Relaxed structures from a DFT study of these cases:
- a 2-atom Ti cluster on monolayer MoS2
- a single Ti adatom on monolayer MoS2
- a 3-atom Ti cluster on monolayer MoS2
- a 4-atom Ti cluster on monolayer MoS2
- a 5-atom Ti cluster on monolayer MoS2
- a 6-atom Ti cluster on monolayer MoS2

They can include metastable forms and reference structures, such as a clean host or a free molecule. Learned potentials proposed many of the starting structures, and made any amorphous part.

A slab (Mo16S32Ti6, net moment 2 μB), relaxed in r2SCAN+rVV10:
54
Lattice="12.6896 0 0 6.3448 10.9895 0 0 0 21.6" pbc="T T F"
S 15.747 9.216 1.657
S 7.805 0.997 1.809
S 11.169 0.966 1.818
S 6.382 9.179 1.819
S 12.572 9.204 1.841
S 4.677 0.936 1.943
S 9.531 3.669 1.897
S 14.306 6.343 1.869
S 4.773 6.395 1.885
S 7.938 6.392 1.938
S 11.17 6.416 1.95
S 1.611 0.942 1.951
S 3.168 3.636 1.956
S 6.297 3.713 1.978
S 12.733 3.699 1.966
S 9.506 9.16 1.958
Mo 9.445 0.032 3.228
Mo 17.3 8.331 3.236
Mo 14.242 8.288 3.257
Mo 6.304 0.021 3.423
Mo 7.894 8.226 3.44
Mo 6.358 10.977 3.405
Mo 4.717 2.743 3.521
Mo 7.946 2.762 3.456
Mo 11.12 2.762 3.455
Mo 14.269 2.756 3.541
Mo 3.222 5.514 3.455
Mo 9.581 5.473 3.462
Mo 12.762 5.525 3.525
Mo 6.318 5.562 3.518
Mo 11.103 8.229 3.499
Mo 9.478 10.983 3.535
S 11.005 0.826 4.891
S 6.107 8.988 4.865
S 7.953 0.846 4.977
S 4.758 0.897 5.049
S 9.541 3.648 5.017
S 6.344 3.666 5.046
S 14.518 6.641 5.03
S 12.77 9.192 5.007
S 1.503 0.869 5.118
S 3.189 3.728 5.069
S 12.684 3.68 5.068
S 7.997 6.329 5.079
S 11.148 6.407 5.056
S 9.452 9.121 5.102
Ti 15.247 9.493 5.287
Ti 4.284 7.11 5.633
Ti 6.293 5.587 6.542
Ti 7.492 8.161 6.514
Ti 18.636 10.543 6.576
S 16.591 9.298 7.255
S 4.44 5.914 7.839
Ti 5.665 7.982 8.124

A slab (Mo16S32Ti6, net moment 6 μB), relaxed in PBEsol:
54
Lattice="12.5632 0 0 6.2816 10.8801 0 0 0 21.3849" pbc="T T F"
S 1.605 0.887 1.943
S 7.817 0.887 1.942
S 10.993 0.899 1.888
S 3.164 3.611 1.946
S 6.258 3.611 1.946
S 9.416 3.631 1.888
S 12.57 3.63 1.888
S 4.711 6.347 1.87
S 7.854 6.374 1.946
S 10.993 6.387 1.943
S 14.132 6.374 1.946
S 6.307 9.055 1.946
S 15.679 9.055 1.946
S 4.711 0.906 2.019
S 9.424 9.067 2.02
S 12.562 9.067 2.02
Mo 10.993 2.72 3.448
Mo 3.171 5.457 3.422
Mo 6.251 5.457 3.422
Mo 4.711 8.125 3.422
Mo 9.438 0.029 3.476
Mo 12.548 0.029 3.476
Mo 4.711 2.747 3.527
Mo 7.885 2.719 3.476
Mo 14.101 2.719 3.476
Mo 9.44 5.412 3.476
Mo 12.546 5.412 3.476
Mo 7.829 8.146 3.527
Mo 14.157 8.146 3.527
Mo 3.117 0.014 3.561
Mo 6.305 0.014 3.562
Mo 10.993 8.133 3.562
S 10.992 0.942 5.034
S 9.453 3.609 5.034
S 12.532 3.609 5.034
S 1.527 0.932 5.073
S 7.896 0.932 5.072
S 4.711 6.347 5.058
S 10.993 6.296 5.073
S 4.711 0.949 5.154
S 3.013 3.609 5.197
S 6.41 3.609 5.197
S 7.931 6.245 5.197
S 14.054 6.244 5.197
S 9.386 9.046 5.154
S 12.6 9.046 5.154
S 6.233 9.186 5.197
S 15.753 9.187 5.197
Ti 4.711 2.96 6.547
Ti 3.237 5.496 6.536
Ti 6.186 5.495 6.535
Ti 4.711 8.049 6.535
Ti 7.645 8.041 6.547
Ti 14.341 8.04 6.547

A slab (Mo16S32Ti6, net moment 6 μB), relaxed in rev-vdW-DF2:
54
Lattice="12.6803 0 0 6.3402 10.9815 0 0 0 21.5842" pbc="T T F"
S 11.095 0.909 1.913
S 9.505 3.664 1.913
S 12.686 3.664 1.913
S 4.755 6.406 1.887
S 1.616 0.897 1.966
S 4.755 0.913 2.04
S 7.894 0.897 1.966
S 3.19 3.646 1.969
S 6.32 3.646 1.969
S 7.928 6.431 1.969
S 11.095 6.441 1.966
S 14.263 6.431 1.969
S 6.363 9.141 1.969
S 15.828 9.141 1.969
S 9.512 9.152 2.04
S 12.679 9.152 2.04
Mo 9.527 0.03 3.51
Mo 12.663 0.03 3.51
Mo 7.96 2.745 3.51
Mo 11.095 2.745 3.484
Mo 14.231 2.745 3.51
Mo 3.203 5.51 3.451
Mo 6.307 5.51 3.451
Mo 9.528 5.461 3.51
Mo 12.663 5.461 3.51
Mo 4.755 8.198 3.451
Mo 3.146 0.014 3.592
Mo 6.365 0.014 3.591
Mo 4.755 2.772 3.557
Mo 7.902 8.223 3.557
Mo 11.095 8.208 3.591
Mo 14.289 8.223 3.557
S 1.542 0.94 5.113
S 7.968 0.94 5.113
S 11.095 0.951 5.078
S 9.542 3.642 5.078
S 12.649 3.642 5.078
S 4.755 6.406 5.102
S 11.095 6.356 5.113
S 4.755 0.954 5.194
S 3.047 3.645 5.245
S 6.463 3.644 5.245
S 8 6.308 5.245
S 14.19 6.308 5.245
S 9.477 9.132 5.194
S 12.714 9.132 5.194
S 6.293 9.265 5.245
S 15.898 9.265 5.245
Ti 4.755 2.992 6.621
Ti 3.273 5.55 6.597
Ti 6.237 5.55 6.596
Ti 4.755 8.117 6.596
Ti 7.712 8.113 6.621
Ti 14.479 8.113 6.621

A slab (Mo16S32Ti6, net moment 2 μB), relaxed in PBEsol:
54
Lattice="12.5632 0 0 6.2816 10.8801 0 0 0 21.3849" pbc="T T F"
S 1.57 0.896 1.919
S 3.177 3.62 1.927
S 12.521 3.63 1.936
S 4.764 6.352 1.932
S 14.127 6.358 1.882
S 6.299 9.057 1.942
S 12.547 9.067 1.919
S 15.71 9.068 1.909
S 4.731 0.918 1.951
S 7.847 0.94 1.952
S 10.973 0.929 1.958
S 6.293 3.608 2.024
S 9.426 3.606 2.036
S 7.86 6.311 1.992
S 10.944 6.356 1.953
S 9.411 9.067 1.958
Mo 14.127 2.725 3.417
Mo 15.708 5.485 3.444
Mo 3.165 0.024 3.475
Mo 12.541 0.01 3.458
Mo 4.687 2.686 3.521
Mo 11.032 2.69 3.541
Mo 12.562 5.485 3.462
Mo 7.852 8.142 3.524
Mo 11.002 8.181 3.507
Mo 14.133 8.161 3.465
Mo 17.263 8.176 3.486
Mo 12.585 10.864 3.498
Mo 15.672 10.864 3.493
Mo 7.855 2.673 3.577
Mo 6.273 5.443 3.554
Mo 9.435 5.439 3.567
S 14.143 6.367 5.023
S 15.684 9.049 5.045
S 1.565 0.915 5.055
S 7.85 0.857 5.106
S 3.13 3.75 5.101
S 12.589 3.765 5.147
S 7.849 6.347 5.111
S 4.678 6.372 5.057
S 11.025 6.374 5.073
S 6.282 9.07 5.079
S 9.41 9.093 5.098
S 12.588 9.052 5.055
S 6.226 3.596 5.151
S 9.483 3.588 5.16
S 4.819 0.797 5.257
S 10.862 0.789 5.261
Ti 1.596 2.687 6.477
Ti 12.617 0.139 6.576
Ti 3.063 0.222 6.629
Ti 11.359 2.506 6.629
Ti 4.389 2.553 6.6
Ti 1.272 1.371 8.501

A slab (Mo16S32Ti6, net moment 2 μB), relaxed in rev-vdW-DF2:
54
Lattice="12.6803 0 0 6.3402 10.9815 0 0 0 21.5842" pbc="T T F"
S 1.588 0.909 1.946
S 14.267 6.417 1.91
S 12.671 9.151 1.937
S 15.859 9.15 1.939
S 4.775 0.931 1.979
S 7.927 0.946 1.973
S 11.075 0.924 1.973
S 9.504 3.644 2.046
S 3.208 3.667 1.958
S 12.647 3.663 1.955
S 4.801 6.413 1.969
S 7.923 6.372 2.014
S 11.047 6.414 1.964
S 6.354 9.143 1.975
S 9.494 9.147 1.974
S 6.34 3.639 2.054
Mo 3.197 0.015 3.502
Mo 12.654 0.012 3.499
Mo 1.592 2.757 3.456
Mo 12.677 5.538 3.487
Mo 15.853 5.536 3.492
Mo 14.265 8.237 3.501
Mo 11.105 8.255 3.528
Mo 17.424 8.253 3.531
Mo 12.71 10.966 3.527
Mo 15.824 10.965 3.527
Mo 4.718 2.712 3.568
Mo 7.926 2.699 3.607
Mo 11.123 2.71 3.555
Mo 6.329 5.492 3.594
Mo 9.519 5.492 3.59
Mo 7.924 8.215 3.56
S 1.579 0.92 5.105
S 7.927 0.867 5.145
S 4.725 6.435 5.111
S 11.124 6.434 5.106
S 14.262 6.43 5.07
S 12.702 9.136 5.092
S 15.827 9.136 5.094
S 6.345 9.164 5.133
S 9.506 9.162 5.133
S 6.287 3.624 5.195
S 9.566 3.627 5.192
S 3.152 3.788 5.178
S 12.698 3.777 5.155
S 7.926 6.402 5.155
S 4.868 0.814 5.296
S 10.996 0.816 5.285
Ti 1.578 2.709 6.545
Ti 3.102 0.186 6.66
Ti 12.749 0.188 6.682
Ti 4.36 2.525 6.714
Ti 11.484 2.535 6.705
Ti 1.572 1.354 8.582
